Relaxed surfaces of KBiO3 (R-3)

Miller indices refer to the conventional cell with roughly a = 5.6 Å, c = 18.3 Å. A slab's termination, or an adsorbate's site, needn't be the most stable one. Unless it was free, the lattice is the bulk crystal's, which may come from another functional.

A (0001) slab (6 Bi, 6 K and 18 O atoms), relaxed in r2SCAN:
30
Lattice="5.6933 0 0 -2.8467 4.9306 0 0 0 32.869" pbc="T T F"
K 0 0 7.967
O 2.275 0.019 9.12
O 4.54 1.961 9.12
O 1.725 2.951 9.12
Bi 0 3.287 10.286
Bi 2.847 1.644 10.375
O 1.107 1.968 11.545
O -1.696 2.988 11.545
O 0.589 4.905 11.545
K 0 0 12.906
K 0 3.287 13.871
O 1.678 0.297 15.222
O 4.598 1.305 15.222
O 2.265 3.329 15.222
Bi 2.847 1.644 16.35
Bi 0 0 16.519
O 3.942 0.339 17.648
O 1.169 1.347 17.648
O 3.429 3.245 17.648
K 0 3.287 18.998
K 2.847 1.644 19.963
O -0.589 1.669 21.324
O 1.696 3.586 21.324
O -1.107 4.606 21.324
Bi 0 0 22.494
Bi 0 3.287 22.583
O 0.571 1.625 23.749
O -1.725 3.623 23.749
O 1.154 4.613 23.749
K 2.847 1.644 24.902
